Relaxed surfaces of CaBi4O9 (P2/c)

Miller indices refer to the conventional cell with roughly a = 8.2 Å, b = 5.7 Å, c = 11.5 Å, beta = 130.0°. A slab's termination, or an adsorbate's site, needn't be the most stable one. Unless it was free, the lattice is the bulk crystal's, which may come from another functional.

A (31-4) slab (40 Bi, 10 Ca and 90 O atoms), relaxed in r2SCAN+rVV10:
140
Lattice="10.4423 0 0 -1.9289 16.8306 0 0 0 27.3997" pbc="T T F"
O 2.683 15.162 7.453
O 5.997 12.47 7.808
O -1.102 13.541 7.845
Bi 4.002 0.285 8.045
O 2.789 11.271 8.122
Bi 4.738 15.056 8.147
O 8.898 10.519 8.317
Ca 1.227 13.695 8.519
Bi 7.998 12.341 8.631
O 6.041 0.178 8.688
O 1.66 7.461 8.774
O 5.128 9.301 8.83
O 0.377 15.894 8.787
Bi 1.029 10.095 9.024
Bi 4.641 11.318 8.993
O 3.748 13.526 9.334
Bi 7.446 8.998 9.361
O 4.587 5.168 9.493
Ca 3.911 7.482 9.651
O 8.117 2.429 9.834
O 6.799 10.994 9.81
O 0.447 11.98 10.001
Bi 6.724 4.928 10.099
Bi 0.344 6.687 10.066
O 3.869 0.704 10.204
O -0.484 8.638 10.184
O 8.421 16.502 10.237
Bi 3.411 3.66 10.297
O 9.187 5.536 10.373
O 6.295 7.033 10.372
O 2.621 9.604 10.428
O 5.429 15.334 10.426
O 1.318 1.877 10.489
O 7.532 13.328 10.454
Bi 9.739 1.727 10.692
O 1.857 5.314 10.745
Ca 6.342 0.813 10.849
Bi 0.235 16.421 10.759
O 1.462 14.504 10.967
O 5.426 3.011 11.116
O 4.523 11.653 11.118
Bi 3.8 13.972 11.454
Bi 7.292 15.17 11.46
O 7.526 9.158 11.57
Bi 0.251 12.948 11.846
O -0.996 14.703 11.838
O 8.505 0.481 11.913
O 3.716 7.388 11.952
Ca 6.871 11.525 12.005
O 0.499 7.052 12.163
O 6.898 4.949 12.281
Bi 3.195 10.32 12.288
O 3.592 4.359 12.419
O 2.208 12.215 12.37
Bi 6.287 7.648 12.506
Bi -0.673 8.998 12.516
O -1.145 11.548 12.458
O 3.506 16.154 12.516
O 9.838 2.728 12.555
O 2.122 0.179 12.701
Bi 2.354 6.149 12.715
O 6.094 13.799 12.704
O 5.088 9.628 12.917
Ca 9.258 5.118 13.019
Bi 5.514 3.594 13.144
O 1.57 9.496 13.163
Bi 1.869 2.39 13.406
O 6.599 1.828 13.468
O 8.407 7.276 13.453
O 7.645 15.756 13.629
O 1.062 4.91 13.771
O 4.037 2.007 13.932
O 0.3 13.389 13.947
Bi 8.767 1.445 13.994
O 7.137 11.17 14.237
Bi 5.122 0.24 14.255
Ca -0.551 15.548 14.381
O 3.62 11.037 14.482
O 8.514 3.656 14.698
O 2.613 6.867 14.696
Bi 6.353 14.517 14.685
O 0.798 1.106 14.844
O 5.201 4.511 14.883
O -0.59 9.118 14.941
Bi -1.062 11.667 14.884
Bi 2.42 13.017 14.893
O 6.5 8.45 15.03
O 5.116 16.307 14.981
Bi 5.512 10.345 15.112
O 1.809 15.716 15.119
O 8.208 13.613 15.237
Ca 1.837 9.14 15.394
O 4.991 13.277 15.448
O 2.131 3.354 15.487
O 9.703 5.962 15.562
Bi 8.456 7.718 15.553
O 1.181 11.507 15.829
Bi 1.415 5.495 15.94
Bi 4.907 6.693 15.946
O 5.21 0.824 16.284
O 4.184 9.012 16.281
O 7.245 6.161 16.432
Ca 4.294 3.022 16.551
Bi 8.472 4.245 16.641
Bi 0.897 2.108 16.707
O 6.85 15.352 16.655
O 9.318 1.958 16.91
O 1.176 7.337 16.946
O 3.278 5.332 16.974
O 6.086 11.062 16.971
O 2.412 13.632 17.027
O -0.48 15.129 17.027
Bi 7.225 0.175 17.103
O 6.767 3.131 17.195
O 0.286 4.164 17.162
O -1.251 12.028 17.216
Bi 8.364 13.979 17.334
Bi 1.983 15.737 17.301
O 8.26 8.686 17.399
O 2.519 1.406 17.566
O 1.908 9.672 17.59
Ca 4.796 13.183 17.748
O 4.12 15.498 17.907
Bi 1.261 11.667 18.039
O 4.959 7.14 18.065
Bi 4.066 9.348 18.407
Bi 7.678 10.57 18.376
O 8.33 4.772 18.613
O 3.579 11.365 18.57
O 7.047 13.204 18.626
O 4.595 3.657 18.712
Bi 0.709 8.325 18.768
Ca 7.48 6.971 18.881
O -0.191 10.147 19.082
Bi 3.969 5.61 19.252
O 5.918 9.395 19.278
Bi 6.634 3.55 19.354
O -0.633 7.125 19.555
O 2.71 8.195 19.592
O 6.024 5.504 19.947

A (012) slab (24 Bi, 6 Ca and 54 O atoms), relaxed in r2SCAN+rVV10:
84
Lattice="8.1784 0 0 0.9034 14.3008 0 0 0 25.1049" pbc="T T F"
O 6.272 10.693 7.773
Bi 2.385 0.385 7.985
O 8.333 6.028 7.977
Bi 4.247 10.846 7.977
O 1.403 2.261 8.155
O 5.649 4.084 8.312
Bi 8.009 11.806 8.359
O 6.937 13.67 8.407
Ca 1.991 4.393 8.528
O 8.5 9.383 8.543
O 2.848 6.555 8.592
O 4.327 4.181 8.797
Bi 1.211 7.641 8.912
O 4.226 12.68 8.875
O 1.711 14.163 9.247
Bi 7.764 1.729 9.256
O 5.551 7.039 9.378
Bi 6.904 5.446 9.477
O 3.641 0.852 9.605
O 4.425 9.984 9.846
O 8.257 3.918 9.895
Ca 6.531 9.07 9.902
Bi 5.841 13.457 10.14
O 7.187 11.686 10.273
O 8.066 7.031 10.434
O 2.179 8.323 10.705
Bi 4.418 2.739 10.822
O 2.665 4.221 10.806
Bi 4.038 6.341 10.8
O 5.995 0.763 11.015
O 5.752 4.984 11.2
O 2.091 11.579 11.182
O 0.241 1.756 11.361
Ca 2.698 13.983 11.531
Bi 3.223 9.913 11.565
O 4.851 13.056 11.804
O 4.604 8.247 11.976
O 7.316 9.172 12.035
O 2.78 1.903 12.149
Bi 1.252 3.472 12.136
Bi 8.467 11.334 12.502
O 8.813 13.609 12.536
O 8.447 5.181 12.569
Bi 0.615 7.455 12.602
Bi 6.926 1.017 12.969
O 5.398 2.586 12.956
O 1.765 9.617 13.069
O 4.478 10.542 13.129
O 4.231 5.733 13.301
Bi 5.858 8.877 13.539
Ca 6.383 4.806 13.574
O 7.938 2.732 13.744
O 6.991 7.21 13.923
O 3.33 13.805 13.905
O 2.183 3.726 14.09
O 5.513 0.267 14.299
Bi 3.76 1.75 14.283
Bi 5.043 12.448 14.305
O 6.903 10.466 14.4
O 1.016 11.758 14.671
O 1.895 7.104 14.832
Bi 3.24 5.332 14.965
O 8.1 0.57 15.21
Ca 2.55 9.72 15.203
O 4.657 8.806 15.259
O 4.537 3.637 15.5
Bi 2.178 13.344 15.628
O 3.531 11.75 15.727
Bi 0.414 2.76 15.849
O 7.371 4.626 15.857
O 4.855 6.11 16.23
Bi 7.871 11.149 16.193
O 3.851 0.307 16.308
O 6.234 12.234 16.513
Ca 6.188 0.095 16.577
O 8.76 9.407 16.562
O 2.145 5.12 16.698
Bi 1.072 6.983 16.746
O 2.529 0.405 16.793
O 6.775 2.228 16.95
Bi 5.793 4.104 17.12
Bi 4.835 7.944 17.128
O 8.927 12.761 17.128
O 2.809 8.096 17.332

A (210) slab (32 Bi, 8 Ca and 72 O atoms), relaxed in r2SCAN+rVV10 with the first 48 atoms held:
112
Lattice="11.3602 0 0 5.2373 12.9553 0 0 0 26.538" pbc="T T F"
O 10.34 2.441 11.113
Ca 2.84 1.2 11.187
O 11.947 12.103 11.285
Bi 11.859 4.102 11.366
O 4.66 3.16 11.512
O 13.327 5.573 11.65
O 6.267 12.76 11.649
O 5.459 8.546 11.669
Bi 9.389 7.388 11.798
O 7.647 6.001 11.887
O 8.95 11.909 11.904
Bi 7.209 10.522 11.993
O 10.331 5.15 12.142
O 11.139 9.364 12.122
O 14.63 12.337 12.142
O 6.7 1.795 12.28
Bi 10.861 0.853 12.425
O 4.65 5.807 12.507
Ca 8.52 3.755 12.604
O 1.02 2.514 12.678
Bi 6.179 7.02 12.984
O 13.502 8.245 13.004
O 7.822 8.391 13.085
Bi 15.069 9.868 13.173
Bi 7.651 0.041 13.365
O 3.539 1.518 13.453
O 9.219 1.664 13.534
Bi 5.181 2.889 13.554
Ca 2.84 6.155 13.934
O 10.34 7.396 13.86
O 6.71 4.103 14.031
Bi 11.859 9.057 14.113
O 4.66 8.115 14.258
O 0.221 0.546 14.416
O 12.39 4.76 14.396
O 13.327 10.528 14.396
Bi 9.389 12.343 14.545
O 7.647 10.956 14.634
Bi 1.971 2.522 14.74
O 3.713 3.909 14.651
O 5.901 1.364 14.869
O 9.393 4.337 14.888
O 10.331 10.105 14.889
O 6.7 6.749 15.026
Bi 10.861 5.808 15.172
O 4.65 10.762 15.253
O 12.38 7.468 15.425
Ca 8.52 8.71 15.351
O 7.137 11.338 7.322
Bi 8.906 12.892 7.93
O 8.731 4.69 7.968
Bi 10.431 6.081 8.325
O 15.482 10.482 8.484
O 6.064 7.855 8.719
Ca 7.964 9.225 8.669
Bi 5.744 11.959 8.667
O 9.53 11.103 8.77
O 5.634 3.595 8.949
O 10.354 0.225 9.08
O 2.028 0.4 9.114
Bi 9.459 2.604 9.056
O 8.827 7.074 9.213
O 7.761 1.084 9.336
Bi 7.191 5.373 9.291
O 10.96 4.378 9.438
O 11.975 9.939 9.571
O 4.686 0.751 9.742
O 3.031 7.494 9.668
Bi 4.649 8.858 9.698
Ca 13.747 11.848 9.834
O 6.323 10.432 9.95
Bi 6.204 2.097 10.199
O 11.403 7.096 10.176
O 2.141 3.324 10.278
O 7.951 3.585 10.358
Bi 3.64 4.879 10.497
Bi 12.798 8.421 10.737
Bi 10.4 10.954 10.69
O 8.806 9.513 10.773
O 14.407 9.832 10.936
O 8.313 0.078 15.602
O 2.554 0.397 15.765
Bi 9.922 1.489 15.801
Bi 6.198 11.911 15.848
Bi 7.721 5.031 16.041
O 3.409 6.324 16.18
O 9.22 6.586 16.26
Bi 5.157 7.813 16.339
O 11.317 2.814 16.362
O 10.274 12.433 16.588
Ca 14.211 11.017 16.704
Bi 6.711 1.052 16.84
O 6.674 9.159 16.796
O 8.329 2.416 16.87
O 15.983 12.926 16.967
O 11.761 5.531 17.1
Bi 4.169 4.537 17.247
O 3.6 8.825 17.202
O 2.534 2.836 17.325
O 9.332 9.51 17.424
Bi 13.262 7.305 17.482
O 12.367 9.685 17.458
O 5.726 6.315 17.589
O 5.296 2.054 17.819
O 7.068 11.762 17.768
Ca 3.396 0.685 17.869
Bi 10.853 10.906 17.871
O 12.476 12.383 18.054
Bi 12.289 3.829 18.213
O 2.629 5.22 18.57
Bi 7.692 9.974 18.608
O 9.461 11.527 19.216

A (102) slab (32 Bi, 8 Ca and 72 O atoms), relaxed in r2SCAN+rVV10:
112
Lattice="5.6653 0 0 0 25.191 0 0 0 26.4173" pbc="T T F"
O 0.42 0.726 7.922
O 3.345 0.655 7.895
Ca 4.686 2.61 7.941
O 0.293 4.496 7.999
Bi 1.934 11.663 8.058
O 3.959 12.788 8.129
O 2.947 9.847 8.345
O 3.349 22.704 8.45
O 0.265 22.781 8.405
Bi 4.646 24.397 8.602
Bi 1.297 8.449 8.668
Bi 4.648 21.006 8.708
O 2.725 18.923 8.882
O 0.425 10.279 8.977
O 2.777 5.906 9.075
O 2.816 2.862 9.27
Bi 4.103 16.98 9.283
O 2.688 15.405 9.382
Bi 1.754 1.012 9.574
Bi 1.361 4.428 9.651
Bi 3.921 13.663 9.946
O 0.256 2.541 10.032
O 5.323 15.242 10.019
O 5.066 7.935 10.091
O 2.196 12.322 10.055
O 0.634 20.771 10.242
Ca 1.752 22.772 10.216
O 3.204 24.714 10.197
Ca 4.28 10.182 10.317
O 0.334 24.776 10.324
O 2.2 8.151 10.616
O 3.55 20.985 10.628
Bi 1.909 19.24 10.703
Bi 3.766 6.595 10.784
O 5.012 12.322 11.018
O 5.27 5.057 11.092
O 3.199 17.502 11.145
O 0.409 17.861 11.092
O 2.445 4.653 11.412
Bi 1.343 15.808 11.443
Bi 4.244 3.135 11.672
O 2.325 1.389 11.769
O 3.083 14.18 11.859
Bi 1.308 12.055 12.111
O 2.864 10.332 12.221
Bi 4.232 24.772 12.235
O 0.18 10.121 12.319
O 2.772 23.044 12.344
O 5.434 22.874 12.383
Bi 1.661 8.697 12.647
O 3.153 6.923 12.732
O 2.526 19.748 12.681
Bi 4.073 21.331 12.665
Ca 4.419 17.794 13.065
O 0.245 3.103 13.198
O 5.35 15.715 13.164
O 5.421 19.914 13.219
O 0.315 7.302 13.253
Ca 1.247 5.222 13.353
O 3.14 3.269 13.736
O 2.512 16.093 13.685
Bi 1.592 1.686 13.752
Bi 4.004 14.319 13.771
O 0.231 0.143 14.034
O 5.485 12.895 14.098
O 2.894 25.163 14.073
O 2.802 12.684 14.196
Bi 1.433 23.435 14.182
Bi 4.358 10.961 14.307
O 2.582 8.837 14.559
O 3.34 21.628 14.648
Bi 1.421 19.882 14.745
Bi 4.322 7.208 14.974
O 3.221 18.363 15.005
O 5.257 5.156 15.326
O 2.467 5.515 15.272
O 0.395 17.959 15.325
O 0.653 10.694 15.399
Bi 1.9 16.421 15.634
Bi 3.756 3.777 15.714
O 2.115 2.032 15.79
O 3.466 14.866 15.801
Ca 1.386 12.835 16.1
O 5.331 23.431 16.093
Ca 3.913 0.244 16.201
O 5.032 2.246 16.175
O 2.461 23.493 16.22
O 0.599 15.081 16.326
O 0.342 7.774 16.398
O 3.47 10.694 16.362
O 5.409 20.475 16.385
Bi 1.744 9.353 16.472
Bi 4.304 18.588 16.766
Bi 3.912 22.004 16.843
O 2.977 7.611 17.036
Bi 1.562 6.037 17.134
O 2.849 20.155 17.147
O 2.889 17.111 17.343
O 5.241 12.738 17.44
O 2.94 4.094 17.535
Bi 1.018 2.01 17.709
Bi 4.369 14.568 17.75
Bi 1.019 23.81 17.815
O 5.401 0.235 18.013
O 2.316 0.312 17.968
O 2.718 13.169 18.072
O 1.707 10.228 18.288
Bi 3.732 11.353 18.359
O 5.372 18.52 18.418
Ca 0.979 20.406 18.476
O 5.245 22.29 18.496
O 2.32 22.361 18.522

A (100) slab (32 Bi, 8 Ca and 72 O atoms), relaxed in r2SCAN+rVV10 with the first 44 atoms held:
112
Lattice="11.3307 0 0 0 11.3602 0 0 0 27.5828" pbc="T T F"
O 5.29 4.65 11.731
O 10.955 4.65 11.731
O 0.376 10.331 11.731
O 6.041 10.331 11.731
Bi 1.668 0.499 11.901
Bi 7.334 0.499 11.901
Bi 3.997 6.179 11.901
Bi 9.662 6.179 11.901
O 0.245 1.967 12.367
O 5.91 1.967 12.367
O 5.421 7.647 12.367
O 11.086 7.647 12.367
O 2.916 2.142 12.478
O 8.581 2.142 12.478
O 2.749 7.822 12.478
O 8.415 7.822 12.478
Bi 1.415 3.709 13.117
Bi 7.08 3.709 13.117
Bi 4.251 9.389 13.117
Bi 9.916 9.389 13.117
O 3.3 5.459 13.791
O 8.966 5.459 13.791
O 2.365 11.139 13.791
O 8.03 11.139 13.791
Bi 4.251 1.529 14.466
Bi 9.916 1.529 14.466
Bi 1.415 7.209 14.466
Bi 7.08 7.209 14.466
O 2.749 3.096 15.105
O 8.415 3.096 15.105
O 2.916 8.776 15.105
O 8.581 8.776 15.105
O 5.421 3.27 15.216
O 11.086 3.27 15.216
O 0.245 8.95 15.216
O 5.91 8.95 15.216
Bi 3.997 4.738 15.682
Bi 9.662 4.738 15.682
Bi 1.668 10.418 15.682
Bi 7.334 10.418 15.682
O 0.376 0.587 15.852
O 6.041 0.587 15.852
O 5.29 6.267 15.852
O 10.955 6.267 15.852
O 9.004 0.52 7.665
O 2.327 6.2 7.665
Bi 7.246 1.853 8.147
Bi 4.085 7.533 8.147
Bi 1.238 1.953 8.406
Bi 10.092 7.634 8.406
O 8.526 3.682 8.56
O 2.805 9.362 8.56
O 2.792 3.442 8.822
O 8.538 9.122 8.822
O 0.194 3.677 9.065
O 11.137 9.358 9.065
O 5.154 0.928 9.191
O 5.943 3.419 9.191
O 6.176 6.609 9.191
O 5.387 9.099 9.191
Bi 1.677 5.169 9.291
Bi 9.653 10.85 9.291
Bi 7.22 4.949 9.518
Bi 4.111 10.629 9.518
O 11.019 1.006 9.725
O 0.312 6.686 9.725
O 2.444 0.946 9.949
O 8.886 6.626 9.949
O 7.981 1.177 10.004
O 3.349 6.858 10.004
Ca 4.241 2.784 10.554
Ca 9.928 2.866 10.628
Ca 1.403 8.546 10.628
Ca 7.09 8.464 10.554
O 8.127 4.595 11.34
O 2.423 4.769 11.27
O 3.204 10.275 11.34
O 8.908 10.449 11.27
O 8.869 0.642 16.242
O 2.462 6.323 16.242
O 3.242 0.468 16.313
O 8.088 6.148 16.313
Ca 7.068 2.372 16.954
Ca 1.425 2.453 17.029
Ca 4.262 8.052 16.954
Ca 9.906 8.134 17.029
O 9.015 4.06 17.579
O 3.221 4.291 17.634
O 2.316 9.74 17.579
O 8.11 9.971 17.634
O 5.977 4.231 17.858
O 5.353 9.911 17.858
Bi 9.776 0.289 18.064
Bi 1.554 5.969 18.064
Bi 3.988 0.068 18.292
Bi 7.343 5.748 18.292
O 11.053 1.819 18.392
O 0.511 4.309 18.392
O 0.278 7.499 18.392
O 10.82 9.989 18.392
O 5.472 1.56 18.517
O 5.859 7.24 18.517
O 2.873 1.796 18.761
O 8.458 7.476 18.761
O 8.47 1.556 19.022
O 2.86 7.236 19.022
Bi 4.427 3.284 19.177
Bi 6.904 8.964 19.177
Bi 9.75 3.384 19.435
Bi 1.58 9.064 19.435
O 7.992 4.717 19.918
O 3.339 10.397 19.918
